Relaxed structures: Fd-3m SrPd2(100) on Fd-3m Si(100)

1 cell of SrPd2(100) on 2 of Si(100), with [01-1] along [001]; the film is strained by −1.9% and −1.9% in the plane and +2.6% along its normal. The learned potential PET-MAD placed the film on the substrate, for up to three pairs of terminations. DFT then relaxed up to 6 Å on each side of the interface, with the rest of the substrate held and the rest of the film rigid, and the same atoms of each slab alone.

The interface (4 H, 12 Pd, 34 Si and 6 Sr atoms), relaxed in r2SCAN+rVV10:
56
Lattice="3.8403 3.8403 0 -3.8403 3.8403 0 0 0 50.4" pbc="T T F"
H -1.918 5.5 7.64
H 1.923 5.5 7.64
H -1.926 3.691 8.79
H 1.915 3.691 8.79
Si -1.921 2.223 9.014
Si 1.92 2.223 9.014
Si -0.001 1.895 10.305
Si -0.001 5.736 10.305
Si 0 3.818 11.662
Si 0 7.658 11.662
Si -1.921 3.842 13.018
Si 1.92 3.842 13.018
Si -1.92 1.92 14.372
Si 1.92 1.92 14.372
Si 0 1.92 15.73
Si 0 5.76 15.73
Si 0 0 17.088
Si 0 3.84 17.088
Si -1.92 3.84 18.445
Si 1.92 3.84 18.445
Si -1.92 1.92 19.803
Si 1.92 1.92 19.803
Si 0 1.92 21.161
Si 0 5.76 21.161
Si 0 0 22.519
Si 0 3.84 22.519
Si -1.92 3.84 23.876
Si 1.92 3.84 23.876
Si -1.92 1.92 25.234
Si 1.92 1.92 25.234
Si -0.004 1.886 26.554
Si 0.006 5.778 26.627
Si 0 3.778 27.894
Si -3.753 3.885 28.012
Si 1.913 3.912 29.187
Si -1.799 3.847 29.403
Si 1.269 5.752 30.521
Si -0.971 5.346 31.122
Pd 1.232 3.288 31.334
Sr 0.014 0.662 31.924
Pd -0.97 3.642 33.011
Pd 0.989 5.561 32.962
Sr 1.923 2.598 34.187
Pd -0.981 1.665 35.019
Pd -2.913 3.568 35.054
Sr -0.03 4.53 36.093
Pd 0.929 1.671 37.066
Pd 2.849 3.591 37.066
Sr -1.949 2.628 38.071
Pd 0.928 3.596 39.04
Pd -1.008 5.529 39.069
Sr -0.02 0.697 40.099
Pd -1.004 3.605 40.978
Pd 0.91 5.525 40.982
Sr 1.919 2.596 42.42
Pd -1.01 1.686 42.792

The strained slab of Fd-3m SrPd2(100) alone (12 Pd and 6 Sr atoms), relaxed in r2SCAN+rVV10:
18
Lattice="3.8403 3.8403 0 -3.8403 3.8403 0 0 0 25.6" pbc="T T F"
Pd 0.925 3.573 7.062
Sr 0.02 0.635 7.458
Pd -1.013 3.578 8.868
Pd 0.924 5.508 8.87
Sr 1.898 2.598 9.77
Pd -0.998 1.659 10.814
Pd -2.934 3.593 10.796
Sr -0.034 4.532 11.793
Pd 0.926 1.654 12.802
Pd 2.846 3.574 12.802
Sr -1.952 2.611 13.807
Pd 0.924 3.578 14.776
Pd -1.011 5.511 14.804
Sr -0.024 0.679 15.834
Pd -1.007 3.588 16.713
Pd 0.907 5.508 16.717
Sr 1.915 2.579 18.155
Pd -1.014 1.669 18.527

The interface (4 H, 12 Pd, 34 Si and 6 Sr atoms), relaxed in r2SCAN+rVV10:
56
Lattice="3.8403 3.8403 0 -3.8403 3.8403 0 0 0 50.4" pbc="T T F"
H -1.918 5.5 7.393
H 1.923 5.5 7.393
H -1.926 3.691 8.543
H 1.915 3.691 8.543
Si -1.921 2.223 8.767
Si 1.92 2.223 8.767
Si -0.001 1.895 10.058
Si -0.001 5.736 10.058
Si 0 3.818 11.414
Si 0 7.658 11.414
Si -1.921 3.842 12.77
Si 1.92 3.842 12.77
Si -1.92 1.92 14.125
Si 1.92 1.92 14.125
Si 0 1.92 15.483
Si 0 5.76 15.483
Si 0 0 16.84
Si 0 3.84 16.84
Si -1.92 3.84 18.198
Si 1.92 3.84 18.198
Si -1.92 1.92 19.556
Si 1.92 1.92 19.556
Si 0 1.92 20.914
Si 0 5.76 20.914
Si 0 0 22.271
Si 0 3.84 22.271
Si -1.92 3.84 23.629
Si 1.92 3.84 23.629
Si -1.92 1.92 24.987
Si 1.92 1.92 24.987
Si 0.003 1.923 26.303
Si -0.006 5.765 26.392
Si -0.029 0.069 27.711
Si 0.022 3.781 27.708
Si -1.926 3.804 29.018
Si 1.914 3.846 29.13
Si -1.194 5.706 30.178
Si 1.228 5.792 30.301
Pd -2.042 3.951 31.623
Pd -0.138 5.991 32.243
Sr 0.751 3.097 32.466
Pd -1.888 2.196 33.913
Pd 0.009 0.305 33.993
Sr -1.045 5.063 34.902
Pd 1.856 4.12 35.888
Pd -0.061 2.22 35.95
Sr -2.943 3.16 36.886
Pd 1.874 2.218 37.918
Pd -0.048 4.14 37.918
Sr -1.01 1.256 38.887
Pd -1.964 4.142 39.945
Pd -0.053 6.054 39.948
Sr 0.911 3.176 40.821
Pd -0.073 0.324 41.89
Pd -1.943 2.196 41.886
Sr -1.002 5.098 43.032

The strained slab of Fd-3m SrPd2(100) alone (12 Pd and 6 Sr atoms), relaxed in r2SCAN+rVV10:
18
Lattice="3.8403 3.8403 0 -3.8403 3.8403 0 0 0 24" pbc="T T F"
Pd -1.989 4.141 6.536
Pd -0.057 6.072 6.537
Sr 0.895 3.186 6.84
Pd -0.08 0.324 8.42
Pd -1.964 2.209 8.419
Sr -1.025 5.107 9.268
Pd -0.052 2.238 10.359
Pd 1.845 4.135 10.357
Sr -2.944 3.186 11.297
Pd 1.858 2.227 12.346
Pd -0.064 4.148 12.346
Sr -1.025 1.265 13.315
Pd -1.98 4.151 14.373
Pd -0.068 6.062 14.376
Sr 0.896 3.184 15.25
Pd -0.088 0.332 16.319
Pd -1.958 2.204 16.314
Sr -1.018 5.106 17.46

The interface (4 H, 12 Pd, 34 Si and 6 Sr atoms), relaxed in r2SCAN+rVV10:
56
Lattice="3.8403 3.8403 0 -3.8403 3.8403 0 0 0 48" pbc="T T F"
H -1.918 5.5 6.589
H 1.923 5.5 6.589
H -1.926 3.691 7.739
H 1.915 3.691 7.739
Si -1.921 2.223 7.962
Si 1.92 2.223 7.962
Si -0.001 1.895 9.254
Si -0.001 5.736 9.254
Si 0 3.818 10.61
Si 0 7.658 10.61
Si -1.921 3.842 11.966
Si 1.92 3.842 11.966
Si -1.92 1.92 13.321
Si 1.92 1.92 13.321
Si 0 1.92 14.678
Si 0 5.76 14.678
Si 0 0 16.036
Si 0 3.84 16.036
Si -1.92 3.84 17.394
Si 1.92 3.84 17.394
Si -1.92 1.92 18.752
Si 1.92 1.92 18.752
Si 0 1.92 20.109
Si 0 5.76 20.109
Si 0 0 21.467
Si 0 3.84 21.467
Si -1.92 3.84 22.825
Si 1.92 3.84 22.825
Si -1.92 1.92 24.183
Si 1.92 1.92 24.183
Si 0.008 1.921 25.495
Si -0.014 5.748 25.584
Si -0.035 0.054 26.881
Si -0.015 3.768 26.909
Si -1.978 3.773 28.247
Si 1.912 3.903 28.287
Si -1.175 5.723 29.303
Si 1.082 5.756 29.683
Sr 0.07 2.382 30.473
Pd -0.75 5.19 31.582
Pd -2.575 3.201 31.698
Sr 2.21 4.151 32.658
Pd 1.216 1.322 33.592
Pd -0.617 3.291 33.627
Sr 0.325 6.12 34.69
Pd -0.66 1.32 35.609
Pd 1.28 3.227 35.617
Sr -1.613 4.201 36.659
Pd 3.181 3.249 37.626
Pd 1.278 5.152 37.629
Sr 0.306 2.279 38.699
Pd -2.581 3.232 39.545
Pd -0.643 5.173 39.545
Sr 2.224 4.2 41.116
Pd 1.265 1.321 41.443
Pd -0.655 3.241 41.441

The strained slab of Fd-3m SrPd2(100) alone (12 Pd and 6 Sr atoms), relaxed in r2SCAN+rVV10:
18
Lattice="3.8403 3.8403 0 -3.8403 3.8403 0 0 0 24" pbc="T T F"
Sr 0.301 2.269 6.539
Pd -2.592 3.212 7.682
Pd -0.642 5.161 7.679
Sr 2.224 4.187 8.757
Pd 1.261 1.311 9.616
Pd -0.653 3.224 9.617
Sr 0.304 6.107 10.693
Pd -0.654 1.309 11.635
Pd 1.262 3.225 11.636
Sr -1.617 4.187 12.671
Pd 3.177 3.235 13.639
Pd 1.274 5.138 13.641
Sr 0.302 2.266 14.711
Pd -2.584 3.218 15.558
Pd -0.646 5.159 15.557
Sr 2.22 4.186 17.129
Pd 1.261 1.308 17.455
Pd -0.658 3.227 17.454
